Relaxed surfaces of La2Hf2O7 (Fd-3m)

Miller indices refer to the conventional cell with roughly a = 10.8 Å. A slab's termination, or an adsorbate's site, needn't be the most stable one. Unless it was free, the lattice is the bulk crystal's, which may come from another functional.

A (211) slab (20 Hf, 20 La and 70 O atoms), relaxed in r2SCAN with the first 38 atoms held:
110
Lattice="7.6144 0 0 0 18.6515 0 0 0 26.6305" pbc="T T F"
O 1.904 11.377 11.514
O 1.904 16.04 11.514
O 4.151 3.605 12.018
O 7.271 3.605 12.018
O 4.151 17.594 12.018
O 7.271 17.594 12.018
La 0 6.217 12.216
La 3.807 6.217 12.216
Hf 0 15.543 12.216
Hf 3.807 15.543 12.216
O 0.343 8.829 12.414
O 3.464 8.829 12.414
O 0.343 13.492 12.414
O 3.464 13.492 12.414
O 5.711 1.058 12.919
O 5.711 15.046 12.919
O 1.904 0.777 13.315
La 1.904 3.109 13.315
Hf 5.711 3.109 13.315
O 1.904 5.44 13.315
Hf 1.904 12.434 13.315
La 5.711 12.434 13.315
O 5.711 5.16 13.712
O 5.711 9.822 13.712
O 0.343 11.377 14.216
O 3.464 11.377 14.216
O 0.343 16.04 14.216
O 3.464 16.04 14.216
La 0 0 14.414
La 3.807 0 14.414
Hf 0 9.326 14.414
Hf 3.807 9.326 14.414
O 4.151 2.612 14.613
O 7.271 2.612 14.613
O 4.151 7.275 14.613
O 7.271 7.275 14.613
O 1.904 8.829 15.117
O 1.904 13.492 15.117
O 3.6 6.332 7.752
O 6.181 16.62 7.847
La 7.317 0.26 7.919
O 0.724 7.192 7.889
O 0.112 2.318 7.953
Hf 7.601 8.885 7.99
O 5.907 8.496 8.587
O 5.773 13.217 8.612
O 2.191 3.826 8.828
La 5.573 5.925 8.826
O 1.526 17.782 8.784
Hf 2.132 5.87 8.946
O 1.925 13.313 8.984
Hf 5.783 15.132 8.984
La 1.905 15.63 9.146
O 5.63 3.541 9.39
O 0.52 9.892 9.559
Hf 0.168 3.183 9.777
O 0.195 5.228 9.805
O 3.582 9.98 9.95
La 3.765 12.27 9.996
O 7.178 0.93 10.147
Hf 3.744 3.171 10.072
La 0.115 12.428 10.107
O 4.15 15.264 10.1
O 4.189 1.094 10.234
O 3.704 5.314 10.155
O 7.344 15.028 10.167
O 1.957 7.286 10.608
O 1.846 2.415 10.899
La 1.932 0.121 10.979
La 5.617 9.259 11.047
O 5.729 6.995 11.081
Hf 2.006 9.261 11.059
O 5.772 11.647 11.133
Hf 5.666 0.135 11.257
Hf 5.666 6.082 15.374
O 5.772 13.222 15.497
O 5.729 17.873 15.549
Hf 2.006 15.607 15.571
La 5.617 15.61 15.583
O 1.846 3.802 15.731
La 1.932 6.096 15.652
O 1.957 17.582 16.023
O 4.189 5.123 16.396
O 3.704 0.903 16.475
O 7.178 5.287 16.483
O 4.15 9.605 16.531
O 7.344 9.841 16.463
La 0.115 12.441 16.523
Hf 3.744 3.046 16.558
La 3.765 12.598 16.635
O 3.582 14.889 16.681
O 0.195 0.989 16.825
Hf 0.168 3.034 16.854
O 0.52 14.977 17.071
O 5.63 2.676 17.24
La 1.905 9.239 17.485
Hf 5.783 9.737 17.646
O 1.925 11.555 17.646
Hf 2.132 0.348 17.685
La 5.573 0.292 17.805
O 2.191 2.391 17.803
O 1.526 7.087 17.846
O 5.773 11.652 18.018
O 5.907 16.373 18.043
Hf 7.601 15.984 18.641
O 0.112 3.899 18.678
La 7.317 5.957 18.711
O 0.724 17.676 18.741
O 6.181 8.249 18.783
O 3.6 18.537 18.879

A (211) slab (32 Hf, 32 La and 112 O atoms), relaxed in r2SCAN with the first 60 atoms held:
176
Lattice="7.6144 0 0 0 18.6515 0 0 0 33.2248" pbc="T T F"
O 5.711 5.16 13.712
O 5.711 9.822 13.712
O 0.343 11.377 14.216
O 3.464 11.377 14.216
O 0.343 16.04 14.216
O 3.464 16.04 14.216
La 0 0 14.414
La 3.807 0 14.414
Hf 0 9.326 14.414
Hf 3.807 9.326 14.414
O 4.151 2.612 14.613
O 7.271 2.612 14.613
O 4.151 7.275 14.613
O 7.271 7.275 14.613
O 1.904 8.829 15.117
O 1.904 13.492 15.117
La 1.904 6.217 15.513
Hf 5.711 6.217 15.513
O 5.711 13.211 15.513
Hf 1.904 15.543 15.513
La 5.711 15.543 15.513
O 5.711 17.874 15.513
O 1.904 3.605 15.91
O 1.904 17.594 15.91
O 4.151 5.16 16.414
O 7.271 5.16 16.414
O 4.151 9.822 16.414
O 7.271 9.822 16.414
Hf 0 3.109 16.612
Hf 3.807 3.109 16.612
La 0 12.434 16.612
La 3.807 12.434 16.612
O 0.343 1.058 16.811
O 3.464 1.058 16.811
O 0.343 15.046 16.811
O 3.464 15.046 16.811
O 5.711 2.612 17.315
O 5.711 7.275 17.315
Hf 1.904 0 17.711
La 5.711 0 17.711
O 1.904 6.994 17.711
La 1.904 9.326 17.711
Hf 5.711 9.326 17.711
O 1.904 11.657 17.711
O 5.711 11.377 18.108
O 5.711 16.04 18.108
O 0.343 3.605 18.612
O 3.464 3.605 18.612
O 0.343 17.594 18.612
O 3.464 17.594 18.612
La 0 6.217 18.81
La 3.807 6.217 18.81
Hf 0 15.543 18.81
Hf 3.807 15.543 18.81
O 4.151 8.829 19.009
O 7.271 8.829 19.009
O 4.151 13.492 19.009
O 7.271 13.492 19.009
O 1.904 1.058 19.513
O 1.904 15.046 19.513
O 3.588 6.289 7.76
O 6.18 16.61 7.849
La 7.297 0.184 7.92
O 0.089 2.269 7.927
O 0.741 7.164 7.882
Hf 7.605 8.855 7.976
O 5.914 8.455 8.585
O 5.75 13.222 8.642
O 2.176 3.794 8.843
La 5.541 5.908 8.822
O 1.519 17.764 8.779
Hf 2.123 5.85 8.959
O 1.918 13.296 8.972
Hf 5.781 15.136 9.016
La 1.897 15.583 9.187
O 5.608 3.511 9.41
O 0.546 9.875 9.517
Hf 0.153 3.126 9.728
O 0.175 5.19 9.772
O 3.606 9.992 9.968
La 3.762 12.276 10.005
Hf 3.721 3.17 10.099
La 0.109 12.424 10.117
O 4.141 15.288 10.105
O 7.172 0.922 10.155
O 4.157 1.088 10.244
O 3.684 5.293 10.204
O 7.342 15.016 10.191
O 1.921 7.253 10.596
La 1.973 0.094 10.921
O 1.814 2.393 10.921
La 5.617 9.25 11.046
O 5.727 6.964 11.062
Hf 2.006 9.246 11.066
O 5.772 11.624 11.136
Hf 5.654 0.178 11.29
O 1.838 11.338 11.533
O 1.895 15.982 11.547
O 7.238 3.582 11.962
La 0.031 6.148 12.042
O 7.115 17.504 11.954
O 4.172 17.571 11.975
O 4.076 3.519 12.082
La 3.868 6.213 12.308
O 3.447 13.49 12.321
Hf 3.813 15.549 12.261
Hf 7.595 15.562 12.284
O 3.471 8.789 12.418
O 0.399 8.896 12.361
O 0.343 13.49 12.401
O 5.698 15.012 12.907
O 5.72 1.049 13.008
O 1.893 0.659 13.274
La 1.861 3.067 13.306
Hf 5.742 3.182 13.294
O 1.887 5.422 13.319
Hf 1.899 12.415 13.303
La 5.717 12.353 13.307
O 5.694 0.795 19.906
Hf 1.935 3.035 19.931
La 5.668 3.15 19.919
La 1.909 12.515 19.918
Hf 5.707 12.454 19.921
O 5.7 5.559 19.95
O 1.913 5.168 20.217
O 1.891 9.857 20.318
O 4.151 11.379 20.824
O 7.278 16.08 20.807
La 0.061 0.004 20.917
Hf 3.788 9.307 20.941
O 7.254 11.379 20.904
O 4.206 15.973 20.864
Hf 0.006 9.32 20.964
O 0.269 2.698 21.143
La 3.838 0.069 21.182
O 0.365 7.298 21.25
O 3.431 2.635 21.263
O 3.307 7.365 21.27
O 5.702 8.887 21.677
O 5.645 13.531 21.692
Hf 1.846 6.04 21.935
O 1.965 13.245 22.089
La 1.81 15.619 22.178
Hf 5.813 15.623 22.159
O 1.92 17.905 22.162
O 5.622 3.824 22.304
La 5.78 6.124 22.304
O 5.728 17.615 22.628
O 7.491 0.924 23.021
O 0.349 5.129 22.981
O 3.535 9.853 23.033
Hf 7.528 3.048 23.126
O 3.365 5.295 23.07
O 0.334 9.58 23.12
La 3.916 12.445 23.108
La 7.569 12.593 23.22
O 7.413 14.877 23.256
O 3.983 1.027 23.453
Hf 3.96 3.091 23.497
O 4.353 14.994 23.707
O 1.801 2.706 23.815
La 5.704 9.286 24.038
Hf 1.973 9.733 24.209
Hf 5.93 0.367 24.265
O 5.725 11.573 24.253
La 1.734 0.309 24.402
O 5.984 2.423 24.382
O 5.326 7.104 24.446
O 1.943 11.646 24.583
O 2.107 16.414 24.64
Hf 3.798 16.014 25.248
O 3.896 3.948 25.298
La 3.49 6.033 25.305
O 4.548 17.705 25.343
O 2.373 8.259 25.375
O 7.396 18.58 25.465
